Relaxed structures: F-43m CuCl(110) on Ima2 Ca2Al2O5(010)

4 cells of CuCl(110) on 1 of Ca2Al2O5(010), with [001] along [001]; the film is strained by −2.2% and −4.6% in the plane and +4.1% along its normal. The learned potential PET-MAD placed the film on the substrate, for up to three pairs of terminations. DFT then relaxed up to 6 Å on each side of the interface, with the rest of the substrate held and the rest of the film rigid, and the same atoms of each slab alone.

The interface (28 Al, 28 Ca, 48 Cl, 48 Cu and 70 O atoms), relaxed in r2SCAN+rVV10:
222
Lattice="5.2142 0 0 0 14.3772 0 0 0 56" pbc="T T F"
O 1.18 7.242 7.311
O 1.181 14.325 7.313
O 0.648 10.782 7.658
O 2.862 5.177 8.049
O 2.862 2.013 8.056
Al 2.284 10.78 8.086
Ca 5.212 1.569 8.184
Ca 5.211 5.621 8.173
Ca 5.213 8.822 8.398
Ca 5.213 12.743 8.397
Al 2.467 0.213 8.477
Al 2.467 6.979 8.476
O 2.881 9.244 8.581
O 2.881 12.314 8.584
Al 2.478 3.597 8.71
O 0.705 3.598 9.059
O 3.99 0.144 9.577
O 3.99 7.039 9.579
O 1.393 0.234 9.885
O 1.393 6.954 9.885
O 3.278 3.597 10.303
Al 5.033 3.596 10.637
O 0.16 9.209 10.747
O 0.159 12.358 10.747
Ca 2.641 8.728 10.896
Ca 2.642 12.837 10.894
Al 0.059 7.196 11.072
Al 0.059 14.366 11.072
Ca 2.648 1.59 11.237
Ca 2.646 5.601 11.238
O 0.1 2.046 11.383
O 0.103 5.143 11.387
Al 5.027 10.783 11.443
O 3.263 10.783 11.788
O 3.935 7.336 12.358
O 3.934 14.229 12.357
O 1.328 7.34 12.473
O 1.328 14.226 12.473
O 0.645 10.783 13.028
Al 2.401 10.783 13.359
O 2.733 2.027 13.465
O 2.733 5.162 13.465
Ca 0.016 1.544 13.632
Ca 0.016 5.645 13.632
Al 2.657 0 13.76
Al 2.657 7.189 13.76
Ca 0.016 8.732 13.888
Ca 0.016 12.834 13.888
O 2.733 9.216 14.056
O 2.733 12.35 14.056
Al 2.401 3.594 14.162
O 0.645 3.594 14.493
O 1.347 0.146 15.095
O 3.955 0.146 15.121
O 1.347 7.043 15.095
O 3.955 7.043 15.121
O 3.252 3.594 15.723
Al 5.008 3.594 16.055
O 0.126 9.216 16.16
O 0.126 12.35 16.16
Ca 2.623 8.732 16.328
Ca 2.623 12.834 16.328
Al 0.05 0 16.456
Al 0.05 7.189 16.456
Ca 2.623 1.544 16.584
Ca 2.623 5.645 16.584
O 0.126 2.027 16.751
O 0.126 5.162 16.751
Al 5.008 10.783 16.857
O 3.252 10.783 17.189
O 1.347 7.335 17.816
O 3.955 7.335 17.791
O 1.347 14.231 17.816
O 3.955 14.231 17.791
O 0.645 10.783 18.419
Al 2.401 10.783 18.75
O 2.733 2.027 18.856
O 2.733 5.162 18.856
Ca 0.016 1.544 19.023
Ca 0.016 5.645 19.023
Al 2.657 0 19.151
Al 2.657 7.189 19.151
Ca 0.016 8.732 19.28
Ca 0.016 12.834 19.28
O 2.733 9.216 19.447
O 2.733 12.35 19.447
Al 2.401 3.594 19.553
O 0.645 3.594 19.884
O 1.321 0.142 20.439
O 1.322 7.046 20.439
O 3.932 0.134 20.579
O 3.933 7.054 20.573
O 3.269 3.593 21.103
Al 5.024 3.592 21.462
O 0.106 9.246 21.543
O 0.104 12.325 21.535
Ca 2.653 8.781 21.681
Ca 2.654 12.782 21.678
Ca 2.623 1.565 21.943
Ca 2.627 5.622 21.946
Al 0.073 7.218 21.864
Al 0.074 14.335 21.87
O 0.146 2.022 22.159
O 0.145 5.164 22.154
Al 5.018 10.788 22.322
O 3.255 10.784 22.667
O 1.452 7.369 23.033
O 1.459 14.189 23.034
O 4.075 7.396 23.368
O 4.089 14.154 23.391
O 0.652 10.794 23.884
O 2.902 2.026 24.224
O 2.903 5.146 24.231
Al 2.405 10.786 24.223
Al 2.579 7.205 24.387
Al 2.58 14.349 24.386
Ca 0.017 1.673 24.471
Ca 0.015 5.507 24.471
O 2.706 9.181 24.907
O 2.724 12.379 24.926
Al 2.511 3.586 24.982
Ca 0.044 8.757 24.956
Ca 0.048 12.792 25.024
O 0.799 3.589 25.261
O 1.33 0.201 25.603
O 1.311 6.993 25.585
Cu 2.508 9.273 26.865
Cl 4.631 10.704 26.925
Cu 2.562 12.266 26.901
Cl 3.51 3.521 26.987
Cl 3.941 7.11 26.965
Cl 3.969 14.285 27.12
Cu 1.571 1.056 27.229
Cu 1.519 6.176 27.238
Cu 0.732 3.711 27.265
Cu 0.004 7.532 28.839
Cl 1.486 12.323 28.829
Cl 1.777 8.955 28.915
Cu 0.251 14.211 29.006
Cl 1.128 2.005 29.087
Cl 1.091 5.254 29.108
Cu 5.204 10.266 29.178
Cl 4.058 0.001 30.842
Cu 2.554 1.742 30.827
Cu 2.568 5.259 30.816
Cl 4.034 7.118 30.804
Cu 2.151 13.192 30.772
Cl 3.992 3.538 30.906
Cl 3.985 10.975 30.863
Cu 3.407 9.02 31.807
Cu 5.149 0.026 32.825
Cl 1.39 1.823 32.827
Cu 5.149 3.62 32.825
Cl 1.39 5.417 32.827
Cu 5.149 7.214 32.825
Cl 1.39 9.011 32.827
Cu 5.149 10.809 32.825
Cl 1.39 12.606 32.827
Cl 3.997 0.026 34.789
Cu 2.542 1.823 34.787
Cl 3.997 3.62 34.789
Cu 2.542 5.417 34.787
Cl 3.997 7.214 34.789
Cu 2.542 9.011 34.787
Cl 3.997 10.809 34.789
Cu 2.542 12.606 34.787
Cu 5.149 0.026 36.749
Cu 5.149 3.62 36.749
Cu 5.149 7.214 36.749
Cu 5.149 10.809 36.749
Cl 1.39 1.823 36.751
Cl 1.39 5.417 36.751
Cl 1.39 9.011 36.751
Cl 1.39 12.606 36.751
Cl 3.997 0.026 38.713
Cu 2.542 1.823 38.711
Cl 3.997 3.62 38.713
Cu 2.542 5.417 38.711
Cl 3.997 7.214 38.713
Cu 2.542 9.011 38.711
Cl 3.997 10.809 38.713
Cu 2.542 12.606 38.711
Cu 5.149 0.026 40.673
Cl 1.39 1.823 40.675
Cu 5.149 3.62 40.673
Cl 1.39 5.417 40.675
Cu 5.149 7.214 40.673
Cl 1.39 9.011 40.675
Cu 5.149 10.809 40.673
Cl 1.39 12.606 40.675
Cl 3.997 0.026 42.637
Cu 2.542 1.823 42.635
Cl 3.997 3.62 42.637
Cu 2.542 5.417 42.635
Cl 3.997 7.214 42.637
Cu 2.542 9.011 42.635
Cl 3.997 10.809 42.637
Cu 2.542 12.606 42.635
Cl 1.154 1.824 44.398
Cl 1.154 5.418 44.398
Cl 1.154 9.013 44.398
Cl 1.154 12.607 44.398
Cu 5.071 0.019 44.996
Cu 5.071 3.614 44.996
Cu 5.071 7.208 44.996
Cu 5.071 10.802 44.996
Cl 3.41 0.05 46.459
Cl 3.41 3.645 46.459
Cl 3.41 7.239 46.459
Cl 3.41 10.833 46.459
Cu 1.719 1.848 46.582
Cu 1.719 5.442 46.582
Cu 1.719 9.036 46.582
Cu 1.719 12.631 46.582
Cu 0.133 0.041 47.585
Cu 0.133 3.635 47.585
Cu 0.133 7.229 47.585
Cu 0.133 10.824 47.585
Cl 0.996 1.841 48.693
Cl 0.996 5.435 48.693
Cl 0.996 9.029 48.693
Cl 0.996 12.623 48.693

The strained slab of F-43m CuCl(110) alone (48 Cl and 48 Cu atoms), relaxed in r2SCAN+rVV10:
96
Lattice="5.2142 0 0 0 14.3772 0 0 0 35.84" pbc="T T F"
Cl 3.595 0.013 6.956
Cl 3.599 3.608 6.954
Cl 3.597 7.201 6.955
Cl 3.598 10.797 6.954
Cu 2.73 1.813 8.07
Cu 2.731 5.403 8.073
Cu 2.73 8.999 8.069
Cu 2.729 12.592 8.073
Cu 4.282 0.018 9.078
Cu 4.286 3.611 9.077
Cu 4.282 7.208 9.078
Cu 4.284 10.799 9.077
Cl 0.791 1.813 9.179
Cl 0.79 5.407 9.179
Cl 0.791 9.001 9.179
Cl 0.789 12.595 9.179
Cu 2.448 1.79 10.664
Cu 2.445 5.383 10.666
Cu 2.45 8.979 10.662
Cu 2.443 12.573 10.668
Cl 3.773 3.592 11.262
Cl 3.772 7.186 11.262
Cl 3.772 10.782 11.262
Cl 3.772 14.374 11.262
Cu 5.166 0 13.015
Cl 1.407 1.797 13.017
Cu 5.166 3.594 13.015
Cl 1.407 5.391 13.017
Cu 5.166 7.189 13.015
Cl 1.407 8.986 13.017
Cu 5.166 10.783 13.015
Cl 1.407 12.58 13.017
Cl 4.014 0 14.979
Cu 2.559 1.797 14.977
Cl 4.014 3.594 14.979
Cu 2.559 5.392 14.977
Cl 4.014 7.189 14.979
Cu 2.559 8.986 14.977
Cl 4.014 10.783 14.979
Cu 2.559 12.58 14.977
Cu 5.166 0 16.939
Cl 1.407 1.797 16.941
Cu 5.166 3.594 16.939
Cl 1.407 5.391 16.941
Cu 5.166 7.189 16.939
Cl 1.407 8.986 16.941
Cu 5.166 10.783 16.939
Cl 1.407 12.58 16.941
Cl 4.014 0 18.903
Cu 2.559 1.797 18.901
Cl 4.014 3.594 18.903
Cu 2.559 5.392 18.901
Cl 4.014 7.189 18.903
Cu 2.559 8.986 18.901
Cl 4.014 10.783 18.903
Cu 2.559 12.58 18.901
Cu 5.166 0 20.863
Cl 1.407 1.797 20.865
Cu 5.166 3.594 20.863
Cl 1.407 5.391 20.865
Cu 5.166 7.189 20.863
Cl 1.407 8.986 20.865
Cu 5.166 10.783 20.863
Cl 1.407 12.58 20.865
Cl 4.014 0 22.827
Cu 2.559 1.797 22.825
Cl 4.014 3.594 22.827
Cu 2.559 5.392 22.825
Cl 4.014 7.189 22.827
Cu 2.559 8.986 22.825
Cl 4.014 10.783 22.827
Cu 2.559 12.58 22.825
Cl 1.171 1.798 24.588
Cl 1.171 5.393 24.588
Cl 1.171 8.987 24.588
Cl 1.171 12.581 24.588
Cu 5.088 3.588 25.186
Cu 5.088 7.182 25.186
Cu 5.088 10.777 25.186
Cu 5.088 14.371 25.186
Cl 3.426 0.025 26.649
Cl 3.426 3.619 26.649
Cl 3.426 7.213 26.649
Cl 3.426 10.808 26.649
Cu 1.736 1.822 26.772
Cu 1.736 5.416 26.772
Cu 1.736 9.011 26.772
Cu 1.736 12.605 26.772
Cu 0.15 0.015 27.775
Cu 0.15 3.61 27.775
Cu 0.15 7.204 27.775
Cu 0.15 10.798 27.775
Cl 1.013 1.815 28.883
Cl 1.013 5.409 28.883
Cl 1.013 9.004 28.883
Cl 1.013 12.598 28.883
